Relaxed structures from a DFT study of interstitial H in amorphous InGaZnO4

They can include metastable forms and reference structures, such as a clean host or a free molecule. Learned potentials proposed many of the starting structures, and made any amorphous part.

A periodic cell (Ga24HIn24O96Zn24, charge +1), relaxed in HSE06:
169
Lattice="12.8387 0 0 0 12.8387 0 0 0 12.8387" pbc="T T T"
O 2.401 6.055 0.105
O 12.619 9.369 0.165
In 12.673 12.535 0.257
O 9.796 6.584 0.444
In 6.552 12.202 0.376
O 6.659 3.804 0.495
O 7.08 9.992 0.543
Zn 3.042 10.549 0.507
O 9.904 9.724 0.566
Zn 11.331 2.731 0.677
In 0.803 7.668 0.699
In 8.475 8.218 0.692
In 1.619 2.342 0.777
Ga 5.243 2.744 0.914
Zn 9.411 11.588 0.886
O 4.942 6.177 1.038
O 2.734 8.536 0.962
O 5.457 0.965 1.141
O 4.764 11.159 1.402
O 1.513 11.63 1.358
Zn 8.384 3.627 1.494
O 12.652 1.556 1.633
Ga 3.394 5.224 1.566
O 11.213 11.908 1.626
Zn 11.576 9.966 1.761
O 7.974 12.326 1.942
O 1.912 4.021 2.033
Zn 10.856 5.987 1.972
O 10.5 4.004 2.074
O 12.73 6.666 2.291
Zn 4.233 12.78 2.278
O 2.648 1.208 2.364
O 4.57 3.658 2.453
In 6.187 9.902 2.472
O 7.602 8.21 2.588
Zn 6.062 6.729 2.665
O 7.583 5.234 2.822
Ga 3.084 8.146 2.807
O 7.534 2.368 2.868
Zn 11.697 0.416 3.012
O 2.825 6.311 3.022
Ga 1.706 12.481 2.966
Ga 8.275 0.747 3.238
O 4.856 8.42 3.151
O 1.686 9.065 3.502
O 10.113 1.387 3.615
In 2.976 2.822 3.615
In 0.763 5.203 3.557
O 10.062 6.687 3.58
O 11.307 9.326 3.564
Ga 10.622 3.189 3.717
In 6.283 3.822 3.691
Zn 9.289 8.425 3.714
Zn 12.813 8.134 3.829
O 3.203 11.932 3.969
O 0.355 12.768 4.106
Ga 8.746 5.649 4.2
O 12.323 3.628 4.277
O 5.356 5.71 4.325
O 6.088 10.567 4.405
O 9.314 3.957 4.788
O 2.304 4.372 4.78
O 8.196 12.674 4.818
O 4.289 1.958 4.943
Ga 3.553 5.782 4.879
Zn 2.246 10.277 4.88
O 0.097 6.629 4.999
Zn 5.075 8.974 5.141
O 8.983 9.471 5.238
Zn 4.142 0.042 5.428
O 3.405 7.492 5.463
In 10.917 10.086 5.535
Zn 9.77 0.672 5.709
Ga 7.064 11.467 5.655
O 6.649 3.733 5.754
O 8.164 6.3 5.814
O 10.982 12.088 5.809
O 0.648 10.392 6.014
O 3.696 10.046 6.23
In 0.12 12.406 6.214
In 12.549 3.205 6.293
Ga 8.389 3.319 6.262
In 6.133 6.059 6.373
O 5.854 12.776 6.409
O 10.716 2.355 6.492
O 6.114 8.125 6.523
In 4.787 2.987 6.648
O 4.169 4.997 6.635
O 0.693 1.486 6.717
Zn 7.998 8.707 6.694
Ga 12.748 6.497 6.763
O 8.424 1.57 7.007
O 2.805 12.715 7
O 0.684 4.784 7.143
O 11.433 9.032 7.226
In 3.065 8.215 7.319
O 7.383 10.581 7.262
Zn 9.318 6.073 7.389
Ga 6.846 0.842 7.672
O 11.234 5.949 7.693
O 0.957 7.738 7.653
Ga 3.294 11.119 7.685
Ga 2.04 1.279 7.921
O 3.096 2.742 7.933
O 8.715 4.216 7.851
Ga 0.256 9.749 7.853
In 2.504 4.699 8.066
O 6.01 2.413 8.185
O 8.849 7.747 8.3
Zn 5.985 9.764 8.294
O 12.595 11.554 8.251
In 10.015 2.322 8.447
O 6.142 5.824 8.528
O 2.146 9.888 8.481
O 3.006 6.545 8.73
O 4.606 8.523 8.881
Zn 10.492 8.813 8.901
O 4.553 11.166 8.993
O 11.903 3.197 9.117
Ga 11.777 5.029 9.197
O 7.145 0.062 9.287
In 7.021 3.938 9.289
Ga 4.769 6.749 9.325
O 10.719 0.704 9.625
O 1.335 0.865 9.562
Ga 1.069 7.552 9.577
Ga 11.429 11.835 9.599
O 0.561 5.761 9.729
O 12.651 8.961 9.708
O 10.006 10.63 9.774
Zn 5.345 12.611 10.023
O 8.717 2.68 10.068
O 7.145 9.382 10.101
In 8.094 7.431 10.208
Zn 3.532 9.774 10.195
In 8.069 11.291 10.158
O 2.828 4.206 10.382
O 3.952 0.993 10.603
In 12.639 1.889 10.63
H 3.44 4.949 10.612
O 10.611 5.291 10.59
O 5.573 3.728 10.777
O 7.762 5.403 10.767
Ga 2.38 0.047 10.909
O 10.067 8.107 10.872
Ga 4.056 2.801 10.972
O 2.056 8.154 11.042
O 4.514 6.357 11.099
Zn 0.764 9.938 11.233
Zn 9.195 4.208 11.341
O 12.156 11.393 11.297
In 9.433 1.267 11.438
O 2.446 11.105 11.359
O 6.097 11.419 11.379
In 1.119 5.086 11.63
Zn 10.91 9.776 11.697
Ga 10.833 6.686 11.768
Ga 6.212 9.453 11.789
O 4.435 9.126 11.871
O 8.585 12.348 12.013
O 1.339 0.87 12.144
O 11.386 1.196 12.136
O 7.047 7.615 12.098
O 0.263 3.35 12.176
In 6.113 5.454 12.178
O 12.556 6.502 12.248
Ga 3.509 7.531 12.227
O 9.425 2.945 12.767
O 3.633 2.982 12.785

A periodic cell (Ga24HIn24O96Zn24, charge -1), relaxed in r2SCAN:
169
Lattice="12.8387 0 0 0 12.8387 0 0 0 12.8387" pbc="T T T"
O 2.441 6.076 0.143
O 12.576 9.349 0.15
In 12.66 12.601 0.201
In 6.485 12.127 0.296
O 6.693 3.745 0.4
O 7.019 9.882 0.436
O 9.821 6.597 0.466
Zn 3.049 10.559 0.479
Zn 11.383 2.791 0.629
In 8.456 8.229 0.642
O 9.859 9.794 0.604
In 0.805 7.665 0.689
In 1.643 2.382 0.831
Ga 5.248 2.743 0.873
O 2.74 8.561 0.967
Zn 9.33 11.675 1.027
O 5.445 0.958 1.072
O 5.004 6.171 1.095
O 1.51 11.65 1.312
O 4.725 11.153 1.368
Zn 8.398 3.548 1.49
O 12.642 1.548 1.594
Ga 3.449 5.231 1.594
O 11.245 11.913 1.619
H 9.27 0.687 1.66
Zn 11.572 9.986 1.737
Zn 10.889 5.994 1.981
O 1.953 4.042 2.1
O 10.556 4.025 2.077
O 7.577 11.868 2.105
Zn 4.243 12.783 2.24
O 12.753 6.691 2.314
O 2.662 1.206 2.378
O 4.617 3.652 2.444
In 6.308 10.028 2.494
O 7.644 8.236 2.593
Zn 6.102 6.776 2.69
O 7.545 2.319 2.849
O 7.615 5.23 2.791
Ga 3.137 8.175 2.807
Ga 1.711 12.454 2.945
Zn 11.688 0.441 2.997
Ga 8.311 0.625 3.019
O 2.872 6.335 3.047
O 4.91 8.473 3.142
O 1.711 9.078 3.498
In 3.026 2.824 3.639
In 0.842 5.251 3.598
O 10.107 6.722 3.588
O 11.323 9.355 3.552
Ga 10.7 3.239 3.733
In 6.338 3.799 3.701
Zn 9.328 8.466 3.678
O 10.278 1.456 3.818
Zn 12.824 8.164 3.821
O 3.215 11.913 3.953
O 0.361 12.743 4.092
Ga 8.763 5.69 4.173
O 12.393 3.701 4.326
O 5.418 5.723 4.348
O 6.058 10.58 4.479
O 8.245 12.669 4.701
O 9.364 4.026 4.777
O 2.391 4.379 4.831
O 4.382 1.941 4.913
Ga 3.627 5.778 4.945
Zn 2.242 10.283 4.883
O 0.165 6.687 5.026
Zn 5.089 8.98 5.142
O 8.991 9.519 5.208
Zn 4.212 0.008 5.376
O 3.455 7.502 5.48
In 10.947 10.104 5.547
Zn 9.768 0.707 5.641
Ga 7.144 11.484 5.628
O 6.735 3.751 5.77
O 8.199 6.376 5.794
O 10.966 12.111 5.881
O 0.615 10.375 6.006
O 3.674 10.028 6.226
In 0.126 12.418 6.211
Ga 8.506 3.315 6.264
In 12.528 3.256 6.357
In 6.192 6.087 6.426
O 5.89 12.775 6.384
O 10.657 2.488 6.56
In 4.843 3.018 6.622
O 6.147 8.181 6.563
O 4.26 5.038 6.722
Zn 8.058 8.727 6.685
O 0.648 1.505 6.754
Ga 12.806 6.479 6.785
O 2.76 12.693 6.898
O 8.438 1.546 6.978
O 0.774 4.795 7.155
O 11.423 9.013 7.244
In 3.065 8.191 7.345
O 7.442 10.613 7.273
Zn 9.354 6.055 7.357
Ga 6.863 0.845 7.656
O 11.265 5.88 7.659
O 0.969 7.751 7.683
Ga 3.279 11.13 7.654
O 3.141 2.693 7.829
Ga 2.062 1.256 7.885
O 8.701 4.24 7.872
Ga 0.24 9.756 7.872
O 6.023 2.408 8.193
Zn 6.002 9.723 8.234
In 2.483 4.593 8.297
O 8.9 7.731 8.261
O 12.565 11.556 8.266
In 9.987 2.256 8.511
O 2.128 9.918 8.492
O 6.255 5.971 8.622
O 3 6.497 8.801
O 4.572 8.532 8.883
Zn 10.508 8.777 8.944
O 4.548 11.205 8.949
O 11.925 3.154 9.144
Ga 11.764 4.998 9.21
O 7.138 0.084 9.281
In 7 3.93 9.313
Ga 4.755 6.744 9.38
O 10.298 0.471 9.546
O 1.379 0.779 9.519
Ga 1.039 7.553 9.61
Ga 11.383 11.838 9.61
O 0.538 5.767 9.724
O 12.622 8.96 9.717
O 10.011 10.545 9.847
O 7.133 9.336 10.016
Zn 5.343 12.663 9.984
O 8.682 2.676 10.113
In 8.043 7.343 10.123
In 8.073 11.293 10.115
Zn 3.533 9.836 10.164
O 2.265 3.675 10.312
O 5.359 3.871 10.646
O 10.592 5.28 10.584
O 3.991 1.02 10.651
In 0.158 2.13 10.679
O 7.767 5.326 10.797
Ga 2.434 0.044 10.899
Ga 3.872 2.89 10.931
O 10.026 8.072 10.889
O 1.996 8.157 11.087
O 4.561 6.491 11.166
Zn 0.72 9.948 11.254
O 6.082 11.38 11.273
O 12.134 11.401 11.302
Zn 9.205 4.178 11.372
O 2.418 11.106 11.354
In 9.471 1.224 11.461
In 1.237 5.09 11.611
Ga 6.191 9.383 11.695
Zn 10.816 9.803 11.715
Ga 10.845 6.674 11.775
O 4.389 9.197 11.842
O 11.51 1.273 11.914
O 7.044 7.555 12.032
O 1.423 0.945 12.133
O 8.534 12.335 12.078
In 6.088 5.456 12.179
O 12.58 6.472 12.232
Ga 3.492 7.589 12.229
O 0.234 3.469 12.373
O 9.487 2.928 12.785
O 3.618 3.083 12.797

A periodic cell (Ga24HIn24O96Zn24, charge -1), relaxed in HSE06:
169
Lattice="12.8387 0 0 0 12.8387 0 0 0 12.8387" pbc="T T T"
O 2.449 6.077 0.116
O 12.585 9.337 0.159
In 12.659 12.61 0.21
In 6.471 12.13 0.311
O 6.687 3.75 0.399
O 7.013 9.886 0.445
O 9.845 6.635 0.472
Zn 3.034 10.563 0.488
Zn 11.386 2.796 0.632
In 8.462 8.242 0.649
O 9.854 9.803 0.606
In 0.806 7.655 0.695
In 1.645 2.385 0.825
Ga 5.247 2.742 0.869
O 2.731 8.552 0.954
Zn 9.32 11.684 1.023
O 5.443 0.959 1.072
O 5.012 6.145 1.084
O 1.504 11.671 1.323
O 4.718 11.155 1.371
Zn 8.391 3.525 1.481
O 12.652 1.553 1.59
Ga 3.445 5.24 1.579
O 11.246 11.919 1.612
H 9.271 0.694 1.681
Zn 11.567 9.994 1.742
Zn 10.882 5.988 1.991
O 1.964 4.046 2.083
O 10.563 4.017 2.088
O 7.563 11.872 2.1
Zn 4.238 12.787 2.243
O 12.764 6.681 2.314
O 2.656 1.222 2.38
O 4.629 3.642 2.444
In 6.299 10.022 2.488
O 7.646 8.24 2.582
Zn 6.101 6.769 2.684
O 7.537 2.313 2.85
O 7.621 5.222 2.809
Ga 3.139 8.172 2.794
Zn 11.688 0.445 2.992
Ga 8.29 0.618 3.024
O 2.875 6.337 3.03
Ga 1.705 12.48 2.951
O 4.909 8.47 3.127
O 1.727 9.072 3.503
In 3.039 2.837 3.624
In 0.844 5.245 3.591
O 10.098 6.702 3.6
O 11.339 9.346 3.563
Ga 10.703 3.236 3.744
In 6.341 3.802 3.689
Zn 9.322 8.445 3.683
O 10.289 1.459 3.825
Zn 0.004 8.153 3.833
O 3.206 11.937 3.955
O 0.356 12.751 4.096
Ga 8.766 5.666 4.192
O 12.395 3.705 4.329
O 5.414 5.716 4.339
O 6.062 10.566 4.463
O 8.237 12.66 4.699
O 9.369 4.006 4.796
O 2.387 4.384 4.8
O 4.352 1.953 4.925
Ga 3.627 5.775 4.934
Zn 2.247 10.292 4.883
O 0.169 6.664 5.03
Zn 5.089 8.97 5.14
O 9.006 9.479 5.219
Zn 4.187 0.034 5.401
O 3.45 7.49 5.484
In 10.932 10.096 5.542
Zn 9.768 0.701 5.634
Ga 7.116 11.488 5.62
O 6.722 3.732 5.747
O 8.191 6.335 5.809
O 10.959 12.092 5.87
O 0.636 10.406 6.023
O 3.674 10.015 6.232
In 0.1 12.421 6.209
In 12.549 3.226 6.338
Ga 8.478 3.317 6.269
In 6.179 6.073 6.411
O 5.896 12.793 6.375
O 6.144 8.148 6.544
O 10.694 2.464 6.584
In 4.84 3.017 6.621
O 0.671 1.485 6.745
O 4.251 5.02 6.689
Zn 8.035 8.721 6.688
Ga 12.819 6.45 6.788
O 2.798 12.694 6.94
O 8.448 1.552 6.973
O 0.765 4.76 7.17
O 11.427 9.052 7.247
O 7.411 10.597 7.243
In 3.061 8.177 7.341
Zn 9.352 6.053 7.376
Ga 6.874 0.848 7.651
O 11.273 5.887 7.67
O 0.968 7.737 7.678
Ga 3.279 11.109 7.659
O 3.142 2.692 7.828
Ga 2.068 1.253 7.895
O 8.701 4.227 7.872
Ga 0.239 9.78 7.872
O 6.039 2.417 8.171
In 2.488 4.584 8.287
O 8.893 7.729 8.285
Zn 5.993 9.735 8.255
O 12.555 11.574 8.277
In 9.992 2.266 8.509
O 2.123 9.904 8.485
O 6.216 5.912 8.581
O 3.012 6.477 8.773
O 4.571 8.513 8.864
Zn 10.499 8.806 8.937
O 4.54 11.181 8.96
O 11.906 3.163 9.188
Ga 11.768 5.004 9.218
O 7.125 0.057 9.262
In 6.994 3.937 9.306
Ga 4.758 6.729 9.359
O 1.374 0.808 9.531
O 10.32 0.501 9.562
Ga 1.025 7.566 9.597
Ga 11.374 11.848 9.621
O 0.533 5.782 9.73
O 12.624 8.975 9.712
O 9.992 10.571 9.857
O 7.141 9.352 10.038
Zn 5.333 12.646 9.986
O 8.681 2.68 10.104
In 8.08 7.374 10.162
Zn 3.515 9.812 10.164
In 8.065 11.312 10.161
O 2.302 3.712 10.305
O 3.981 1.02 10.644
O 10.595 5.306 10.589
In 0.131 2.119 10.692
O 5.382 3.85 10.661
O 7.757 5.352 10.777
Ga 2.423 0.055 10.905
Ga 3.879 2.891 10.93
O 10.048 8.085 10.897
O 2.017 8.167 11.047
O 4.586 6.501 11.151
Zn 9.202 4.193 11.342
Zn 0.715 9.955 11.255
O 6.092 11.393 11.293
O 12.128 11.409 11.312
O 2.412 11.116 11.355
In 9.475 1.246 11.461
In 1.245 5.089 11.596
Ga 6.192 9.385 11.707
Zn 10.82 9.815 11.723
Ga 10.866 6.689 11.783
O 4.396 9.19 11.837
O 11.503 1.274 11.933
O 7.068 7.565 12.045
O 1.412 0.946 12.137
O 8.53 12.372 12.081
In 6.089 5.449 12.165
O 12.6 6.475 12.228
Ga 3.488 7.587 12.201
O 0.253 3.469 12.356
O 9.492 2.949 12.769
O 3.62 3.067 12.793

A periodic cell (Ga24HIn24O96Zn24, charge -1), relaxed in r2SCAN:
169
Lattice="12.8387 0 0 0 12.8387 0 0 0 12.8387" pbc="T T T"
In 7.077 0.4 0.034
O 9.348 3.246 0.031
O 2.442 6.082 0.181
In 12.536 12.571 0.158
O 0.003 9.457 0.281
O 6.671 3.84 0.542
O 9.853 6.478 0.453
Zn 11.294 2.776 0.622
O 9.989 9.521 0.631
O 7.225 9.963 0.601
Zn 2.864 10.557 0.564
In 0.881 7.671 0.734
In 8.471 8.104 0.771
Zn 9.129 11.272 0.809
In 1.549 2.358 0.876
Ga 5.139 2.917 0.884
O 2.825 8.542 1.011
O 5.454 1.159 1.109
O 4.955 6.235 1.126
O 1.414 11.731 1.361
O 11.055 11.897 1.505
O 12.525 1.525 1.57
Ga 3.392 5.271 1.643
O 4.442 11.037 1.644
Zn 8.387 3.876 1.686
Zn 11.618 9.993 1.704
Zn 4.215 0.001 1.901
O 7.957 12.421 1.856
Zn 10.904 5.999 2.007
O 1.88 4.03 2.145
O 10.523 4.014 2.143
O 12.753 6.678 2.328
O 2.661 1.198 2.394
In 6.16 10.055 2.409
O 4.527 3.736 2.493
Zn 6.068 6.805 2.737
O 7.615 8.225 2.684
Zn 11.615 0.328 2.912
O 7.582 2.414 2.948
O 7.594 5.264 2.922
Ga 3.141 8.185 2.864
Ga 1.707 12.453 3.015
O 2.816 6.343 3.103
Ga 8.313 0.751 3.232
O 4.912 8.472 3.192
O 1.713 9.093 3.521
O 11.324 9.357 3.538
In 0.757 5.235 3.645
O 10.086 6.72 3.614
O 10.133 1.377 3.658
In 2.964 2.825 3.68
Zn 9.318 8.492 3.707
Ga 10.65 3.174 3.771
In 6.242 3.815 3.757
Zn 0.003 8.165 3.807
O 0.254 12.755 4.061
O 3.032 11.945 4.205
O 12.355 3.609 4.317
Ga 8.784 5.697 4.291
O 5.357 5.734 4.367
O 6.201 10.548 4.434
O 8.279 12.622 4.798
O 9.363 3.993 4.861
O 2.285 4.374 4.889
Zn 2.311 10.251 4.95
O 4.378 2.015 4.962
Ga 3.543 5.798 4.961
O 0.077 6.694 5.054
Zn 5.141 9.008 5.143
O 9.066 9.47 5.317
Zn 4.182 0.069 5.431
O 3.459 7.551 5.456
In 11.051 10.022 5.556
Zn 9.823 0.639 5.723
Ga 7.157 11.449 5.687
O 6.649 3.792 5.826
O 8.175 6.363 5.893
O 0.639 10.322 5.986
O 10.983 12.014 5.972
In 0.161 12.385 6.169
In 12.603 3.19 6.337
Ga 8.382 3.308 6.284
O 3.799 10.051 6.293
In 6.117 6.085 6.432
O 5.899 12.714 6.409
O 10.77 2.28 6.508
O 6.147 8.191 6.598
O 0.79 1.453 6.668
In 4.729 3.092 6.712
O 4.148 5.101 6.702
Zn 8.072 8.624 6.7
Ga 12.533 6.872 6.799
O 8.401 1.555 6.976
O 11.639 8.693 7.087
O 2.967 12.744 7.109
O 0.455 4.836 7.328
In 3.193 8.172 7.363
O 7.49 10.585 7.388
Zn 9.232 6.021 7.543
Ga 6.821 0.843 7.684
O 1.114 7.728 7.676
Ga 3.446 11.132 7.759
O 3.026 2.786 7.892
O 8.731 4.167 7.891
O 11.154 6.165 7.864
Ga 0.417 9.688 7.865
Ga 2.068 1.25 7.972
O 5.964 2.386 8.213
O 12.769 11.499 8.2
Zn 6 9.649 8.344
In 2.255 4.644 8.371
O 8.799 7.744 8.369
In 10.025 2.256 8.463
O 2.266 9.896 8.513
O 6.141 5.777 8.567
O 3.005 6.475 8.866
O 4.635 8.43 8.944
Zn 10.695 8.485 8.871
O 11.908 3.143 9.132
Ga 11.901 5.015 9.108
O 4.679 11.121 9.108
O 10.23 10.378 9.244
O 7.183 0.026 9.286
O 10.325 0.347 9.333
In 6.971 3.874 9.366
Ga 4.768 6.644 9.435
In 8.326 11.13 9.432
Ga 11.486 11.752 9.439
O 1.277 0.785 9.556
Ga 1.25 7.524 9.625
O 12.751 8.887 9.664
O 0.636 5.766 9.778
O 8.753 2.61 10.111
Zn 5.4 12.635 10.146
O 7.122 9.525 10.2
In 8.049 7.492 10.304
Zn 3.527 9.751 10.288
O 2.209 3.659 10.377
O 3.909 1.013 10.599
O 10.767 5.28 10.585
In 0.055 2.131 10.719
O 7.798 5.34 10.711
O 5.398 3.754 10.783
Ga 2.365 0.034 10.925
Ga 3.822 2.872 10.949
O 10.09 8.104 10.866
O 2.177 8.196 11.101
In 9.345 0.789 11.218
Zn 9.319 4.202 11.15
O 4.612 6.442 11.223
O 12.057 11.356 11.213
Zn 0.645 9.898 11.282
O 2.365 11.1 11.398
Zn 10.473 10.004 11.544
O 9.09 11.503 11.549
In 1.214 5.074 11.695
Ga 10.895 6.698 11.78
O 5.969 11.829 11.787
O 11.294 1.311 11.896
O 4.568 9.246 11.913
Ga 6.24 9.997 11.869
O 1.308 0.934 12.147
In 6.183 5.496 12.225
O 12.637 6.569 12.228
O 7.137 7.447 12.186
Ga 3.671 7.616 12.333
O 0.136 3.468 12.417
H 8.723 2.518 12.676
O 3.509 3.088 12.817

A periodic cell (Ga24HIn24O96Zn24, charge -1), relaxed in HSE06:
169
Lattice="12.8387 0 0 0 12.8387 0 0 0 12.8387" pbc="T T T"
In 7.094 0.411 0.019
O 9.365 3.283 0.007
O 2.443 6.077 0.164
In 12.537 12.581 0.169
O 0.014 9.429 0.294
O 6.674 3.859 0.531
O 9.878 6.521 0.459
Zn 11.302 2.785 0.625
O 9.974 9.542 0.649
O 7.193 9.952 0.616
Zn 2.835 10.552 0.588
In 0.88 7.646 0.739
In 8.472 8.12 0.771
Zn 9.152 11.301 0.818
In 1.553 2.361 0.875
Ga 5.156 2.927 0.882
O 2.818 8.525 1.001
O 5.473 1.168 1.076
O 4.961 6.209 1.121
O 1.401 11.743 1.377
O 11.08 11.899 1.512
O 12.537 1.535 1.57
Ga 3.393 5.272 1.63
O 4.429 11.047 1.644
Zn 8.388 3.871 1.673
Zn 11.621 9.991 1.708
O 7.983 12.459 1.835
Zn 4.225 0.02 1.86
Zn 10.9 5.999 2.017
O 1.899 4.026 2.14
O 10.526 4.007 2.15
O 12.771 6.654 2.336
O 2.669 1.205 2.392
In 6.129 10.044 2.406
O 4.551 3.724 2.5
Zn 6.073 6.801 2.727
O 7.619 8.212 2.672
Zn 11.628 0.34 2.916
O 7.581 2.416 2.941
O 7.617 5.255 2.928
Ga 3.143 8.174 2.852
Ga 1.712 12.471 3.025
O 2.827 6.337 3.094
Ga 8.318 0.761 3.231
O 4.907 8.47 3.185
O 1.729 9.078 3.527
O 11.344 9.345 3.548
O 10.089 6.703 3.632
O 10.137 1.38 3.662
In 2.987 2.833 3.667
In 6.263 3.83 3.746
In 0.769 5.226 3.657
Zn 9.304 8.466 3.719
Ga 10.652 3.174 3.777
Zn 0.02 8.148 3.808
O 0.262 12.773 4.07
O 3.019 11.947 4.214
O 12.354 3.616 4.329
Ga 8.794 5.674 4.304
O 5.374 5.738 4.357
O 6.213 10.531 4.423
O 8.265 12.626 4.791
O 9.367 3.973 4.875
O 2.3 4.378 4.865
O 4.334 2.012 4.987
Ga 3.563 5.796 4.951
Zn 2.304 10.254 4.95
O 0.086 6.683 5.069
Zn 5.142 8.998 5.148
O 9.086 9.438 5.327
Zn 4.155 0.08 5.451
O 3.469 7.54 5.463
In 11.045 10.025 5.539
Zn 9.818 0.633 5.724
Ga 7.135 11.458 5.68
O 6.642 3.766 5.8
O 8.171 6.327 5.9
O 10.984 12.005 5.944
O 0.641 10.34 6.002
In 0.145 12.386 6.17
In 12.608 3.158 6.328
Ga 8.364 3.307 6.29
O 3.792 10.037 6.3
In 6.118 6.081 6.427
O 5.9 12.724 6.402
O 10.788 2.256 6.534
O 6.16 8.174 6.589
O 0.796 1.432 6.675
In 4.726 3.096 6.709
O 4.173 5.092 6.67
Zn 8.071 8.635 6.717
Ga 12.495 6.942 6.787
O 8.404 1.555 6.973
O 11.635 8.718 7.084
O 2.98 12.74 7.146
O 0.444 4.742 7.395
In 3.175 8.159 7.356
O 7.474 10.585 7.38
Zn 9.238 6.016 7.548
Ga 6.823 0.849 7.675
O 1.102 7.729 7.676
O 11.169 6.153 7.831
Ga 3.439 11.116 7.762
O 3.033 2.785 7.896
O 8.724 4.16 7.889
Ga 0.414 9.712 7.874
Ga 2.071 1.252 7.981
O 5.978 2.4 8.191
O 12.745 11.51 8.208
Zn 5.987 9.642 8.345
In 2.247 4.621 8.4
O 8.804 7.738 8.385
In 10.019 2.259 8.467
O 2.255 9.89 8.508
O 6.119 5.753 8.551
O 3.002 6.452 8.837
O 4.619 8.412 8.917
Zn 10.682 8.518 8.88
Ga 11.922 5.008 9.082
O 4.666 11.105 9.113
O 11.863 3.142 9.198
O 10.201 10.405 9.231
O 7.166 0.014 9.268
O 10.339 0.372 9.36
In 6.962 3.877 9.365
Ga 4.757 6.632 9.416
In 8.3 11.13 9.448
Ga 11.468 11.756 9.454
O 1.276 0.811 9.57
Ga 1.236 7.527 9.614
O 12.745 8.895 9.659
O 0.633 5.776 9.789
O 8.746 2.617 10.102
Zn 5.388 12.624 10.148
O 7.119 9.521 10.207
In 8.066 7.499 10.318
Zn 3.516 9.752 10.287
O 2.238 3.684 10.391
O 10.761 5.326 10.548
O 3.9 1.012 10.612
In 0.023 2.113 10.734
O 7.787 5.353 10.69
O 5.406 3.746 10.785
Ga 2.353 0.042 10.931
O 10.092 8.124 10.879
Ga 3.83 2.871 10.961
Zn 9.326 4.222 11.108
O 2.179 8.192 11.076
In 9.345 0.802 11.223
O 4.626 6.454 11.21
O 12.046 11.357 11.225
Zn 0.634 9.899 11.291
O 2.352 11.109 11.4
O 9.085 11.513 11.545
Zn 10.456 10.019 11.56
In 1.21 5.071 11.69
Ga 10.903 6.708 11.775
O 5.989 11.834 11.784
O 11.287 1.3 11.919
O 4.567 9.239 11.899
Ga 6.231 10.003 11.876
O 1.299 0.935 12.156
In 6.186 5.504 12.211
O 12.639 6.553 12.238
O 7.167 7.433 12.189
Ga 3.656 7.618 12.303
O 0.152 3.461 12.408
H 8.749 2.558 12.646
O 3.52 3.081 12.827
